Relaxed point defects in Gd4Cr4SiO20 (I41/a)

Each is one defect in a periodic cell, named by the atoms that it adds and removes. Nearby atoms may have rearranged, and its site needn't be the most stable one. Unless it was free, the lattice is the bulk crystal's, which may come from another functional.

One interstitial Cu atom (Cr8CuGd8O40Si2, net moment 1 μB), relaxed in r2SCAN with the lattice free:
59
Lattice="5.538 5.5575 -5.7868 5.5303 5.5727 5.7941 5.5408 -5.568 5.7794" pbc="T T T"
Gd 4.445 3.292 -3.063
Cr 7.779 4.461 -2.951
O 6.333 4.413 -2.138
O 2.497 2.399 -1.989
O 8.999 4.523 -1.914
O 5.208 2.233 -1.009
O 8.048 2.345 -0.917
O 7.225 6.572 -0.876
O 10.144 6.669 -0.788
Cu 5.528 5.538 -0.544
Gd 3.341 1.007 -0.101
Cr 6.603 2.297 -0.083
Cr 8.685 6.643 -0.004
Gd 10.037 3.433 0.062
O 6.637 0.923 0.781
O 11.024 1.41 0.848
O 6.515 3.65 0.819
O 11.106 9.726 0.847
O 8.753 5.197 0.938
O 8.687 8.13 0.869
O 8.792 -0.32 1.938
O 2.245 0.317 1.934
O 4.461 2.009 1.908
O 8.685 2.531 1.969
O 11.102 4.157 2.003
O 11.039 6.957 2.009
O 6.601 6.481 2.122
Cr 8.771 1.1 2.826
Gd 12.112 2.202 2.788
Cr 4.427 3.247 2.926
Gd 7.71 4.547 2.925
Si 11.065 5.555 2.881
O 10.192 1.146 3.671
O 12.473 5.584 3.747
O 5.188 -3.233 3.819
O 7.541 1.053 3.847
O 14.082 3.143 3.799
O 5.853 3.27 3.802
O 9.658 5.534 3.75
O 11.338 3.326 4.794
O 9.302 -1.003 4.938
O 8.512 3.225 4.859
O 15.198 5.526 4.896
O 6.917 5.631 4.893
O 6.536 -1.119 4.951
Cr 9.943 3.258 5.712
Gd 13.253 4.51 5.7
Cr 7.898 -1.086 5.824
Gd 6.493 2.167 5.83
O 10.006 1.905 6.615
O 9.912 4.628 6.585
O 7.9 -2.523 6.667
O 7.796 0.309 6.739
O 12.094 3.566 7.704
O 7.878 3.036 7.79
O 9.921 -0.904 7.897
Cr 12.135 2.325 8.715
Gd 8.876 1.048 8.762
Si 11.062 0.018 11.559
